Relaxed structures from a DFT study of the etch step *NH2 + *NH → *N + NH3(g) (NH3 forming from NH2 and a neighbouring NH; once the site has reacted with 3 HF) on bare GaN(10-10)

They can include metastable forms, forms that only their symmetry keeps from distorting, and reference structures, such as a clean host or a free molecule. Many lattices were held, and may come from another functional. Learned potentials proposed many of the starting structures, and made any amorphous part.

A slab (48 Ga and 48 N atoms), relaxed in r2SCAN+rVV10 with the first 48 atoms held:
96
Lattice="10.8451 0 0 -4.9375 9.0948 0 0 0 22.5" pbc="T T F"
N 8.517 0.959 6
N 0.464 2.475 6
N 3.256 3.991 6
N 6.048 5.507 6
N -2.005 7.022 6
N 0.787 8.538 6
Ga 1.319 0.9 6.248
Ga 4.111 2.416 6.248
Ga 6.903 3.932 6.249
Ga -1.15 5.448 6.248
Ga 1.642 6.963 6.248
Ga 4.434 8.479 6.248
Ga 6.825 0.746 6.797
Ga -1.228 2.262 6.797
Ga 1.564 3.777 6.797
Ga 4.356 5.293 6.797
Ga -3.697 6.809 6.797
Ga -0.904 8.325 6.797
N 3.105 0.939 6.881
N 5.897 2.455 6.882
N -2.155 3.97 6.882
N 0.637 5.486 6.881
N 3.429 7.002 6.882
N -4.624 8.518 6.882
N 7.118 0.207 8.729
N -0.935 1.723 8.729
N 1.857 3.238 8.729
N 4.649 4.754 8.729
N -3.404 6.27 8.729
N -0.612 7.786 8.729
Ga -0.011 0.02 8.779
Ga 2.781 1.536 8.779
Ga 5.574 3.052 8.779
Ga -2.48 4.567 8.779
Ga 0.313 6.083 8.779
Ga 3.105 7.599 8.779
N 1.699 0.199 9.649
Ga 8.215 1.515 9.622
N 4.491 1.715 9.649
Ga 0.163 3.03 9.622
N 7.283 3.232 9.65
Ga 2.955 4.546 9.622
N -0.77 4.747 9.649
Ga 5.747 6.062 9.622
N 2.023 6.262 9.649
Ga -2.306 7.577 9.622
N 4.815 7.778 9.649
Ga 0.486 9.093 9.622
Ga 1.397 0.756 11.511
N 8.517 0.956 11.482
Ga 4.187 2.273 11.511
N 0.465 2.472 11.482
Ga 6.981 3.787 11.511
N 3.256 3.989 11.482
Ga -1.072 5.304 11.511
N 6.049 5.504 11.482
Ga 1.719 6.821 11.511
N -2.003 7.021 11.483
Ga 4.512 8.334 11.511
N 0.788 8.537 11.483
Ga 6.807 0.779 12.355
N 3.09 0.967 12.408
Ga -1.246 2.293 12.355
N 5.881 2.481 12.409
Ga 1.545 3.81 12.355
N -2.17 3.996 12.408
Ga 4.339 5.326 12.355
N 0.622 5.513 12.408
Ga -3.714 6.84 12.354
N 3.413 7.028 12.408
Ga -0.923 8.359 12.356
N -4.638 8.543 12.408
N 7.132 0.182 14.252
Ga 2.799 1.505 14.342
N -0.922 1.698 14.251
Ga 5.589 3.02 14.344
N 1.869 3.213 14.251
Ga -2.464 4.537 14.342
N 4.663 4.73 14.252
Ga 0.329 6.053 14.342
N -3.391 6.245 14.251
Ga 3.12 7.567 14.341
N -0.599 7.761 14.252
Ga -4.932 9.085 14.342
Ga 5.344 0.145 14.891
Ga 8.136 1.662 14.891
Ga 0.081 3.177 14.89
Ga 2.874 4.692 14.889
Ga 5.667 6.21 14.889
Ga -2.388 7.724 14.891
N 4.811 7.785 15.149
N 1.696 0.207 15.151
N 4.488 1.721 15.153
N 7.279 3.238 15.151
N -0.774 4.754 15.15
N 2.019 6.268 15.151

A slab (1 F, 48 Ga, 1 H and 48 N atoms), relaxed in r2SCAN+rVV10 with the first 48 atoms held:
98
Lattice="10.8451 0 0 -4.9375 9.0948 0 0 0 22.5" pbc="T T F"
N 8.517 0.959 6
N 0.464 2.475 6
N 3.256 3.991 6
N 6.048 5.507 6
N -2.005 7.022 6
N 0.787 8.538 6
Ga 1.319 0.9 6.248
Ga 4.111 2.416 6.248
Ga 6.903 3.932 6.249
Ga -1.15 5.448 6.248
Ga 1.642 6.963 6.248
Ga 4.434 8.479 6.248
Ga 6.825 0.746 6.797
Ga -1.228 2.262 6.797
Ga 1.564 3.777 6.797
Ga 4.356 5.293 6.797
Ga -3.697 6.809 6.797
Ga -0.904 8.325 6.797
N 3.105 0.939 6.881
N 5.897 2.455 6.882
N -2.155 3.97 6.882
N 0.637 5.486 6.881
N 3.429 7.002 6.882
N -4.624 8.518 6.882
N 7.118 0.207 8.729
N -0.935 1.723 8.729
N 1.857 3.238 8.729
N 4.649 4.754 8.729
N -3.404 6.27 8.729
N -0.612 7.786 8.729
Ga -0.011 0.02 8.779
Ga 2.781 1.536 8.779
Ga 5.574 3.052 8.779
Ga -2.48 4.567 8.779
Ga 0.313 6.083 8.779
Ga 3.105 7.599 8.779
N 1.699 0.199 9.649
Ga 8.215 1.515 9.622
N 4.491 1.715 9.649
Ga 0.163 3.03 9.622
N 7.283 3.232 9.65
Ga 2.955 4.546 9.622
N -0.77 4.747 9.649
Ga 5.747 6.062 9.622
N 2.023 6.262 9.649
Ga -2.306 7.577 9.622
N 4.815 7.778 9.649
Ga 0.486 9.093 9.622
Ga 1.389 0.77 11.498
N 8.524 0.963 11.483
Ga 4.183 2.278 11.508
N 0.461 2.474 11.476
Ga 6.978 3.782 11.512
N 3.245 3.986 11.483
Ga -1.071 5.298 11.508
N 6.042 5.501 11.483
Ga 1.722 6.818 11.511
N -2.005 7.02 11.481
Ga 4.508 8.341 11.508
N 0.792 8.539 11.484
Ga 7.13 6.831 12.341
Ga -0.916 8.351 12.343
Ga 6.817 0.782 12.357
N 3.08 0.953 12.417
Ga -1.234 2.304 12.384
N 5.875 2.476 12.411
Ga 1.526 3.804 12.384
N 8.669 3.999 12.396
Ga 4.328 5.319 12.356
N 0.62 5.517 12.397
N 3.419 7.032 12.41
N -4.624 8.545 12.415
N -0.922 1.72 14.239
N 1.848 3.222 14.238
N 7.446 6.234 14.243
N -0.592 7.76 14.245
Ga 10.777 0.005 14.287
N 7.134 0.183 14.255
Ga 2.821 1.572 14.29
Ga 5.592 3.02 14.35
Ga -2.433 4.51 14.333
N 4.656 4.724 14.254
Ga 0.326 6.009 14.334
Ga 3.114 7.562 14.347
Ga 5.353 0.145 14.886
Ga 8.152 1.664 14.898
Ga 2.861 4.677 14.896
Ga 5.656 6.199 14.883
Ga -2.339 7.626 14.883
N 1.709 0.173 15.129
N 7.279 3.235 15.143
N 2.016 6.264 15.14
N 4.48 1.712 15.156
Ga 0.112 3.12 15.183
N -0.778 4.754 15.152
N 4.818 7.784 15.152
H 1.528 0.507 16.082
F 0.577 2.266 16.712

A slab (1 F, 48 Ga, 1 H and 48 N atoms), relaxed in r2SCAN+rVV10 with the first 48 atoms held:
98
Lattice="10.8451 0 0 -4.9375 9.0948 0 0 0 22.5" pbc="T T F"
N 8.517 0.959 6
N 0.464 2.475 6
N 3.256 3.991 6
N 6.048 5.507 6
N -2.005 7.022 6
N 0.787 8.538 6
Ga 1.319 0.9 6.248
Ga 4.111 2.416 6.248
Ga 6.903 3.932 6.249
Ga -1.15 5.448 6.248
Ga 1.642 6.963 6.248
Ga 4.434 8.479 6.248
Ga 6.825 0.746 6.797
Ga -1.228 2.262 6.797
Ga 1.564 3.777 6.797
Ga 4.356 5.293 6.797
Ga -3.697 6.809 6.797
Ga -0.904 8.325 6.797
N 3.105 0.939 6.881
N 5.897 2.455 6.882
N -2.155 3.97 6.882
N 0.637 5.486 6.881
N 3.429 7.002 6.882
N -4.624 8.518 6.882
N 7.118 0.207 8.729
N -0.935 1.723 8.729
N 1.857 3.238 8.729
N 4.649 4.754 8.729
N -3.404 6.27 8.729
N -0.612 7.786 8.729
Ga -0.011 0.02 8.779
Ga 2.781 1.536 8.779
Ga 5.574 3.052 8.779
Ga -2.48 4.567 8.779
Ga 0.313 6.083 8.779
Ga 3.105 7.599 8.779
N 1.699 0.199 9.649
Ga 8.215 1.515 9.622
N 4.491 1.715 9.649
Ga 0.163 3.03 9.622
N 7.283 3.232 9.65
Ga 2.955 4.546 9.622
N -0.77 4.747 9.649
Ga 5.747 6.062 9.622
N 2.023 6.262 9.649
Ga -2.306 7.577 9.622
N 4.815 7.778 9.649
Ga 0.486 9.093 9.622
Ga 1.395 0.762 11.497
N 8.517 0.954 11.484
Ga 4.191 2.272 11.509
N 0.465 2.476 11.483
Ga 6.974 3.792 11.512
N 3.261 3.989 11.484
Ga -1.073 5.306 11.511
N 6.051 5.513 11.484
Ga 1.72 6.828 11.51
N -2.004 7.02 11.476
Ga 4.513 8.332 11.508
N 0.781 8.54 11.484
Ga 9.592 2.3 12.347
Ga 1.546 3.823 12.348
Ga 6.803 0.777 12.36
N 3.083 0.955 12.406
N 5.878 2.481 12.413
N 8.67 3.998 12.404
Ga 4.344 5.328 12.36
N 0.624 5.521 12.404
Ga -3.695 6.835 12.38
N 3.418 7.032 12.412
Ga -0.928 8.336 12.381
N -4.625 8.547 12.405
N -0.918 1.693 14.247
N 1.877 3.209 14.247
N -3.39 6.267 14.245
N -0.615 7.774 14.246
N 7.133 0.184 14.259
Ga 2.836 1.523 14.28
Ga 8.367 4.552 14.342
N 4.665 4.732 14.26
Ga 0.328 6.076 14.342
Ga 5.877 9.065 14.277
Ga 5.589 3.019 14.353
Ga 3.124 7.57 14.35
Ga 5.342 0.129 14.904
Ga 8.137 1.665 14.894
Ga 0.078 3.193 14.852
Ga 2.877 4.695 14.893
Ga 5.685 6.206 14.904
N 1.704 0.19 15.108
N 7.281 3.238 15.146
N -0.772 4.756 15.108
N 2.022 6.269 15.146
N 4.483 1.714 15.157
Ga -2.302 7.571 15.165
N 4.821 7.788 15.156
H 1.58 0.417 16.096
F -2.132 7.253 16.905

A slab (2 F, 48 Ga, 2 H and 48 N atoms), relaxed in r2SCAN+rVV10 with the first 48 atoms held:
100
Lattice="10.8451 0 0 -4.9375 9.0948 0 0 0 22.5" pbc="T T F"
N 8.517 0.959 6
N 0.464 2.475 6
N 3.256 3.991 6
N 6.048 5.507 6
N -2.005 7.022 6
N 0.787 8.538 6
Ga 1.319 0.9 6.248
Ga 4.111 2.416 6.248
Ga 6.903 3.932 6.249
Ga -1.15 5.448 6.248
Ga 1.642 6.963 6.248
Ga 4.434 8.479 6.248
Ga 6.825 0.746 6.797
Ga -1.228 2.262 6.797
Ga 1.564 3.777 6.797
Ga 4.356 5.293 6.797
Ga -3.697 6.809 6.797
Ga -0.904 8.325 6.797
N 3.105 0.939 6.881
N 5.897 2.455 6.882
N -2.155 3.97 6.882
N 0.637 5.486 6.881
N 3.429 7.002 6.882
N -4.624 8.518 6.882
N 7.118 0.207 8.729
N -0.935 1.723 8.729
N 1.857 3.238 8.729
N 4.649 4.754 8.729
N -3.404 6.27 8.729
N -0.612 7.786 8.729
Ga -0.011 0.02 8.779
Ga 2.781 1.536 8.779
Ga 5.574 3.052 8.779
Ga -2.48 4.567 8.779
Ga 0.313 6.083 8.779
Ga 3.105 7.599 8.779
N 1.699 0.199 9.649
Ga 8.215 1.515 9.622
N 4.491 1.715 9.649
Ga 0.163 3.03 9.622
N 7.283 3.232 9.65
Ga 2.955 4.546 9.622
N -0.77 4.747 9.649
Ga 5.747 6.062 9.622
N 2.023 6.262 9.649
Ga -2.306 7.577 9.622
N 4.815 7.778 9.649
Ga 0.486 9.093 9.622
Ga 1.393 0.76 11.503
N 8.517 0.947 11.485
Ga 4.183 2.265 11.518
N 0.464 2.467 11.469
Ga 6.948 3.791 11.487
N 3.26 3.983 11.484
Ga -1.08 5.315 11.486
N 6.053 5.528 11.494
Ga 1.729 6.845 11.486
N -2.01 7.027 11.486
Ga 4.519 8.332 11.519
N 0.762 8.543 11.494
N 8.671 3.972 12.326
N 0.641 5.499 12.326
Ga 6.803 0.774 12.365
N 3.063 0.964 12.449
Ga -1.232 2.28 12.363
N 5.876 2.48 12.413
Ga 1.545 3.787 12.362
Ga 4.341 5.324 12.365
Ga -3.69 6.855 12.416
N 3.414 7.03 12.412
Ga -0.951 8.341 12.416
N -4.625 8.566 12.449
Ga 8.294 4.426 14.172
Ga 0.465 6.061 14.173
Ga 10.787 0.039 14.319
N 7.113 0.174 14.267
Ga 2.788 1.581 14.319
N -0.932 1.789 14.253
N 1.794 3.267 14.251
N 4.673 4.736 14.267
N 7.457 6.208 14.252
N -0.572 7.736 14.251
Ga 5.576 3.012 14.354
Ga 3.129 7.572 14.352
Ga 5.313 0.126 14.915
Ga 8.139 1.636 14.905
Ga 2.888 4.671 14.903
Ga 5.693 6.221 14.912
N -0.881 4.945 15.026
N 4.823 7.801 15.147
N 4.462 1.717 15.151
N 7.269 3.21 15.151
Ga 0.035 3.261 15.165
N 2.043 6.258 15.15
N 1.544 0.479 15.335
Ga -1.827 6.689 15.293
H -2.973 8.799 15.856
H 1.206 1.105 16.084
F 0.395 2.61 16.804
F -2.226 7.435 16.859

A slab (3 F, 48 Ga, 3 H and 48 N atoms), relaxed in r2SCAN+rVV10 with the first 48 atoms held:
102
Lattice="10.8451 0 0 -4.9375 9.0948 0 0 0 22.5" pbc="T T F"
N 8.517 0.959 6
N 0.464 2.475 6
N 3.256 3.991 6
N 6.048 5.507 6
N -2.005 7.022 6
N 0.787 8.538 6
Ga 1.319 0.9 6.248
Ga 4.111 2.416 6.248
Ga 6.903 3.932 6.249
Ga -1.15 5.448 6.248
Ga 1.642 6.963 6.248
Ga 4.434 8.479 6.248
Ga 6.825 0.746 6.797
Ga -1.228 2.262 6.797
Ga 1.564 3.777 6.797
Ga 4.356 5.293 6.797
Ga -3.697 6.809 6.797
Ga -0.904 8.325 6.797
N 3.105 0.939 6.881
N 5.897 2.455 6.882
N -2.155 3.97 6.882
N 0.637 5.486 6.881
N 3.429 7.002 6.882
N -4.624 8.518 6.882
N 7.118 0.207 8.729
N -0.935 1.723 8.729
N 1.857 3.238 8.729
N 4.649 4.754 8.729
N -3.404 6.27 8.729
N -0.612 7.786 8.729
Ga -0.011 0.02 8.779
Ga 2.781 1.536 8.779
Ga 5.574 3.052 8.779
Ga -2.48 4.567 8.779
Ga 0.313 6.083 8.779
Ga 3.105 7.599 8.779
N 1.699 0.199 9.649
Ga 8.215 1.515 9.622
N 4.491 1.715 9.649
Ga 0.163 3.03 9.622
N 7.283 3.232 9.65
Ga 2.955 4.546 9.622
N -0.77 4.747 9.649
Ga 5.747 6.062 9.622
N 2.023 6.262 9.649
Ga -2.306 7.577 9.622
N 4.815 7.778 9.649
Ga 0.486 9.093 9.622
Ga 1.394 0.767 11.505
N 8.52 0.948 11.481
Ga 4.177 2.276 11.506
N 0.474 2.474 11.47
Ga 6.945 3.797 11.485
N 3.258 3.984 11.477
Ga -1.08 5.312 11.487
N 6.045 5.526 11.493
Ga 1.73 6.842 11.485
N -2.013 7.025 11.486
Ga 4.525 8.33 11.518
N 0.761 8.544 11.492
N 8.667 3.968 12.327
N 0.637 5.502 12.32
Ga 6.813 0.766 12.354
Ga -1.223 2.282 12.356
N 5.868 2.466 12.418
Ga 1.557 3.799 12.389
Ga 4.322 5.324 12.386
Ga -3.693 6.846 12.42
N 3.411 7.038 12.402
Ga -0.95 8.333 12.406
N -4.616 8.566 12.448
N 3.079 0.969 12.468
N -0.932 1.783 14.239
Ga 8.298 4.423 14.176
N 4.653 4.748 14.238
Ga 0.497 6.035 14.175
N -0.575 7.726 14.238
Ga 10.782 0.031 14.319
N 7.124 0.172 14.263
Ga 2.717 1.612 14.287
Ga 5.597 3.08 14.295
N 1.792 3.297 14.256
N 7.46 6.206 14.261
Ga 3.13 7.533 14.349
Ga 5.37 0.029 14.913
Ga 8.153 1.635 14.902
Ga 5.683 6.203 14.909
N -0.879 4.939 15.025
N 4.479 1.684 15.139
N 4.825 7.794 15.137
N 7.261 3.199 15.15
Ga 0.046 3.252 15.166
Ga 2.923 4.626 15.191
N 2.039 6.263 15.164
N 1.547 0.485 15.341
Ga -1.818 6.673 15.296
H -2.956 8.804 15.849
H 1.188 1.096 16.095
H 4.322 2.036 16.091
F 3.449 3.768 16.691
F 0.276 2.527 16.794
F -2.142 7.495 16.844

A slab (3 F, 48 Ga, 3 H and 48 N atoms), relaxed in r2SCAN+rVV10 with the first 48 atoms held:
102
Lattice="10.8451 0 0 -4.9375 9.0948 0 0 0 22.5" pbc="T T F"
N 8.517 0.959 6
N 0.464 2.475 6
N 3.256 3.991 6
N 6.048 5.507 6
N -2.005 7.022 6
N 0.787 8.538 6
Ga 1.319 0.9 6.248
Ga 4.111 2.416 6.248
Ga 6.903 3.932 6.249
Ga -1.15 5.448 6.248
Ga 1.642 6.963 6.248
Ga 4.434 8.479 6.248
Ga 6.825 0.746 6.797
Ga -1.228 2.262 6.797
Ga 1.564 3.777 6.797
Ga 4.356 5.293 6.797
Ga -3.697 6.809 6.797
Ga -0.904 8.325 6.797
N 3.105 0.939 6.881
N 5.897 2.455 6.882
N -2.155 3.97 6.882
N 0.637 5.486 6.881
N 3.429 7.002 6.882
N -4.624 8.518 6.882
N 7.118 0.207 8.729
N -0.935 1.723 8.729
N 1.857 3.238 8.729
N 4.649 4.754 8.729
N -3.404 6.27 8.729
N -0.612 7.786 8.729
Ga -0.011 0.02 8.779
Ga 2.781 1.536 8.779
Ga 5.574 3.052 8.779
Ga -2.48 4.567 8.779
Ga 0.313 6.083 8.779
Ga 3.105 7.599 8.779
N 1.699 0.199 9.649
Ga 8.215 1.515 9.622
N 4.491 1.715 9.649
Ga 0.163 3.03 9.622
N 7.283 3.232 9.65
Ga 2.955 4.546 9.622
N -0.77 4.747 9.649
Ga 5.747 6.062 9.622
N 2.023 6.262 9.649
Ga -2.306 7.577 9.622
N 4.815 7.778 9.649
Ga 0.486 9.093 9.622
Ga 1.398 0.759 11.502
N 8.516 0.953 11.482
Ga 4.181 2.271 11.505
N 0.468 2.466 11.471
Ga 6.953 3.791 11.485
N 3.262 3.987 11.484
Ga -1.086 5.323 11.486
N 6.057 5.526 11.491
Ga 1.73 6.85 11.486
N -2.005 7.039 11.488
Ga 4.521 8.341 11.517
N 0.761 8.544 11.489
N 8.671 3.972 12.329
N 0.635 5.506 12.324
Ga 6.804 0.753 12.382
Ga -1.232 2.28 12.366
N 5.869 2.47 12.41
Ga 1.539 3.799 12.354
Ga 4.343 5.337 12.357
Ga -3.684 6.856 12.415
N 3.419 7.037 12.404
Ga -0.93 8.338 12.448
N 3.079 0.968 12.454
N -4.62 8.57 12.45
N 7.109 0.188 14.242
N 1.801 3.268 14.242
Ga 8.3 4.43 14.179
Ga 0.45 6.083 14.17
N 7.461 6.205 14.242
Ga 10.786 0.047 14.322
Ga 2.754 1.571 14.273
N -0.931 1.798 14.262
Ga 5.616 3.04 14.289
N 4.682 4.739 14.262
Ga 3.134 7.597 14.35
N -0.579 7.763 14.269
Ga 8.134 1.622 14.913
Ga 2.885 4.693 14.865
Ga 5.705 6.229 14.913
N -0.879 4.949 15.03
N 4.473 1.71 15.12
N 2.047 6.268 15.11
N 4.831 7.805 15.142
N 7.268 3.207 15.152
Ga 0.038 3.271 15.17
Ga 0.478 9.077 15.178
N 1.553 0.486 15.337
Ga -1.827 6.704 15.301
H -2.985 8.794 15.858
H 1.21 1.116 16.081
H 4.37 1.942 16.111
F 0.464 2.622 16.794
F -2.377 7.404 16.841
F 0.771 8.842 16.908

A slab (3 F, 48 Ga, 3 H and 48 N atoms), relaxed in r2SCAN+rVV10 with the first 48 atoms held:
102
Lattice="10.8451 0 0 -4.9375 9.0948 0 0 0 22.5" pbc="T T F"
N 8.517 0.959 6
N 0.464 2.475 6
N 3.256 3.991 6
N 6.048 5.507 6
N -2.005 7.022 6
N 0.787 8.538 6
Ga 1.319 0.9 6.248
Ga 4.111 2.416 6.248
Ga 6.903 3.932 6.249
Ga -1.15 5.448 6.248
Ga 1.642 6.963 6.248
Ga 4.434 8.479 6.248
Ga 6.825 0.746 6.797
Ga -1.228 2.262 6.797
Ga 1.564 3.777 6.797
Ga 4.356 5.293 6.797
Ga -3.697 6.809 6.797
Ga -0.904 8.325 6.797
N 3.105 0.939 6.881
N 5.897 2.455 6.882
N -2.155 3.97 6.882
N 0.637 5.486 6.881
N 3.429 7.002 6.882
N -4.624 8.518 6.882
N 7.118 0.207 8.729
N -0.935 1.723 8.729
N 1.857 3.238 8.729
N 4.649 4.754 8.729
N -3.404 6.27 8.729
N -0.612 7.786 8.729
Ga -0.011 0.02 8.779
Ga 2.781 1.536 8.779
Ga 5.574 3.052 8.779
Ga -2.48 4.567 8.779
Ga 0.313 6.083 8.779
Ga 3.105 7.599 8.779
N 1.699 0.199 9.649
Ga 8.215 1.515 9.622
N 4.491 1.715 9.649
Ga 0.163 3.03 9.622
N 7.283 3.232 9.65
Ga 2.955 4.546 9.622
N -0.77 4.747 9.649
Ga 5.747 6.062 9.622
N 2.023 6.262 9.649
Ga -2.306 7.577 9.622
N 4.815 7.778 9.649
Ga 0.486 9.093 9.622
Ga 1.401 0.775 11.489
N 8.511 0.952 11.487
Ga 4.189 2.264 11.524
N 0.468 2.473 11.471
Ga 6.948 3.788 11.486
N 3.259 3.982 11.492
Ga -1.071 5.331 11.486
N 6.053 5.527 11.485
Ga 1.73 6.85 11.495
N -1.998 7.042 11.483
Ga 4.486 8.332 11.487
N 0.762 8.545 11.498
Ga -1.24 2.3 12.339
N 8.676 3.983 12.319
N 0.643 5.508 12.341
Ga 6.792 0.76 12.41
N 5.882 2.478 12.404
Ga 1.541 3.798 12.374
Ga 4.346 5.329 12.37
Ga -3.671 6.836 12.397
N 3.423 7.038 12.424
N -4.621 8.559 12.411
N 3.048 0.952 12.46
Ga -0.93 8.338 12.469
Ga 10.576 0.014 14.144
Ga 8.308 4.443 14.169
Ga 0.467 6.101 14.196
N -3.374 6.219 14.219
N 7.12 0.181 14.274
Ga 2.839 1.598 14.303
N -0.919 1.79 14.252
Ga 5.586 2.995 14.346
N 1.79 3.24 14.267
N 4.698 4.74 14.261
N -0.574 7.767 14.286
Ga 3.117 7.586 14.388
Ga 8.119 1.635 14.927
Ga 2.917 4.643 14.897
Ga 5.73 6.205 14.908
N -0.871 4.952 15.025
N 4.475 1.735 15.137
N 7.285 3.225 15.136
N 2.079 6.223 15.125
Ga 5.362 0.077 15.22
Ga 0.036 3.283 15.173
N 4.868 7.805 15.177
Ga -1.821 6.716 15.303
N 1.92 0.649 15.939
H -3.231 8.763 16.159
H 1.201 1.253 16.379
H 2.767 0.819 16.498
F 0.286 2.603 16.826
F -2.558 7.22 16.848
F 0.702 8.576 16.873

A slab (3 F, 48 Ga and 47 N atoms), relaxed in r2SCAN+rVV10 with the first 48 atoms held:
98
Lattice="10.8451 0 0 -4.9375 9.0948 0 0 0 22.5" pbc="T T F"
N 8.517 0.959 6
N 0.464 2.475 6
N 3.256 3.991 6
N 6.048 5.507 6
N -2.005 7.022 6
N 0.787 8.538 6
Ga 1.319 0.9 6.248
Ga 4.111 2.416 6.248
Ga 6.903 3.932 6.249
Ga -1.15 5.448 6.248
Ga 1.642 6.963 6.248
Ga 4.434 8.479 6.248
Ga 6.825 0.746 6.797
Ga -1.228 2.262 6.797
Ga 1.564 3.777 6.797
Ga 4.356 5.293 6.797
Ga -3.697 6.809 6.797
Ga -0.904 8.325 6.797
N 3.105 0.939 6.881
N 5.897 2.455 6.882
N -2.155 3.97 6.882
N 0.637 5.486 6.881
N 3.429 7.002 6.882
N -4.624 8.518 6.882
N 7.118 0.207 8.729
N -0.935 1.723 8.729
N 1.857 3.238 8.729
N 4.649 4.754 8.729
N -3.404 6.27 8.729
N -0.612 7.786 8.729
Ga -0.011 0.02 8.779
Ga 2.781 1.536 8.779
Ga 5.574 3.052 8.779
Ga -2.48 4.567 8.779
Ga 0.313 6.083 8.779
Ga 3.105 7.599 8.779
N 1.699 0.199 9.649
Ga 8.215 1.515 9.622
N 4.491 1.715 9.649
Ga 0.163 3.03 9.622
N 7.283 3.232 9.65
Ga 2.955 4.546 9.622
N -0.77 4.747 9.649
Ga 5.747 6.062 9.622
N 2.023 6.262 9.649
Ga -2.306 7.577 9.622
N 4.815 7.778 9.649
Ga 0.486 9.093 9.622
Ga 1.391 0.768 11.49
N 8.508 0.955 11.492
Ga 4.197 2.275 11.506
N 0.46 2.47 11.47
Ga 6.952 3.783 11.491
N 3.259 3.987 11.488
Ga -1.076 5.323 11.491
N 6.055 5.523 11.495
Ga 1.736 6.846 11.492
N -2.006 7.036 11.492
Ga 4.498 8.338 11.506
N 0.774 8.543 11.488
N 8.674 3.979 12.338
N 0.643 5.502 12.338
Ga 6.795 0.757 12.417
N 3.067 0.97 12.406
Ga -1.235 2.283 12.368
N 5.882 2.476 12.41
Ga 1.539 3.789 12.365
Ga 4.339 5.328 12.37
Ga -3.696 6.86 12.392
N 3.42 7.036 12.422
Ga -0.927 8.365 12.417
N -4.633 8.565 12.421
Ga 10.733 0.037 14.249
Ga 2.861 1.619 14.24
Ga 8.29 4.392 14.191
Ga 0.512 6.081 14.19
N -0.528 7.774 14.225
N 7.098 0.172 14.289
N -0.914 1.789 14.27
N 1.787 3.234 14.254
N 4.696 4.72 14.259
N 7.433 6.193 14.257
Ga 5.578 2.974 14.357
Ga 3.124 7.592 14.384
Ga 8.14 1.603 14.933
Ga 2.917 4.621 14.909
Ga 5.666 6.21 14.916
F 1.675 0.243 14.951
N -0.882 4.967 15.022
N 2.099 6.213 15.133
Ga -1.804 6.725 15.079
Ga 5.344 0.082 15.238
N 4.442 1.72 15.152
Ga 0.057 3.244 15.215
N 7.273 3.185 15.163
N 4.853 7.817 15.161
F 0.572 8.44 16.848
F 0.344 2.682 16.865

A slab (3 F, 48 Ga and 47 N atoms), relaxed in r2SCAN+rVV10 with the first 48 atoms held:
98
Lattice="10.8451 0 0 -4.9375 9.0948 0 0 0 22.5" pbc="T T F"
N 8.517 0.959 6
N 0.464 2.475 6
N 3.256 3.991 6
N 6.048 5.507 6
N -2.005 7.022 6
N 0.787 8.538 6
Ga 1.319 0.9 6.248
Ga 4.111 2.416 6.248
Ga 6.903 3.932 6.249
Ga -1.15 5.448 6.248
Ga 1.642 6.963 6.248
Ga 4.434 8.479 6.248
Ga 6.825 0.746 6.797
Ga -1.228 2.262 6.797
Ga 1.564 3.777 6.797
Ga 4.356 5.293 6.797
Ga -3.697 6.809 6.797
Ga -0.904 8.325 6.797
N 3.105 0.939 6.881
N 5.897 2.455 6.882
N -2.155 3.97 6.882
N 0.637 5.486 6.881
N 3.429 7.002 6.882
N -4.624 8.518 6.882
N 7.118 0.207 8.729
N -0.935 1.723 8.729
N 1.857 3.238 8.729
N 4.649 4.754 8.729
N -3.404 6.27 8.729
N -0.612 7.786 8.729
Ga -0.011 0.02 8.779
Ga 2.781 1.536 8.779
Ga 5.574 3.052 8.779
Ga -2.48 4.567 8.779
Ga 0.313 6.083 8.779
Ga 3.105 7.599 8.779
N 1.699 0.199 9.649
Ga 8.215 1.515 9.622
N 4.491 1.715 9.649
Ga 0.163 3.03 9.622
N 7.283 3.232 9.65
Ga 2.955 4.546 9.622
N -0.77 4.747 9.649
Ga 5.747 6.062 9.622
N 2.023 6.262 9.649
Ga -2.306 7.577 9.622
N 4.815 7.778 9.649
Ga 0.486 9.093 9.622
Ga 1.393 0.764 11.495
N 8.518 0.953 11.489
Ga 4.191 2.274 11.505
N 0.465 2.469 11.471
Ga 6.953 3.792 11.492
N 3.259 3.987 11.488
Ga -1.08 5.315 11.491
N 6.054 5.527 11.494
Ga 1.729 6.844 11.492
N -2.01 7.029 11.485
Ga 4.509 8.332 11.506
N 0.767 8.544 11.494
N 8.672 3.976 12.336
N 0.639 5.503 12.335
Ga 6.804 0.775 12.371
N 3.072 0.968 12.422
Ga -1.23 2.291 12.37
N 5.875 2.481 12.415
Ga 1.538 3.795 12.367
Ga 4.343 5.326 12.371
Ga -3.687 6.851 12.418
N 3.416 7.033 12.415
Ga -0.946 8.339 12.417
N -4.63 8.562 12.422
Ga 8.312 4.442 14.196
Ga 0.443 6.057 14.195
Ga 10.728 0.033 14.252
N 7.116 0.177 14.276
Ga 2.831 1.634 14.251
N -0.913 1.786 14.264
N 1.794 3.255 14.26
N 4.675 4.739 14.276
N 7.459 6.213 14.252
N -0.573 7.739 14.25
Ga 5.58 3.014 14.36
Ga 3.129 7.572 14.358
Ga 5.312 0.12 14.92
F 1.659 0.277 14.944
Ga 8.149 1.637 14.917
Ga 2.888 4.671 14.914
Ga 5.705 6.222 14.92
N -0.88 4.947 15.043
N 7.274 3.207 15.145
N 2.045 6.257 15.144
N 4.451 1.711 15.153
Ga 0.043 3.257 15.224
N 4.839 7.81 15.15
Ga -1.868 6.772 15.321
F 0.395 2.622 16.839
F -2.177 7.348 16.948
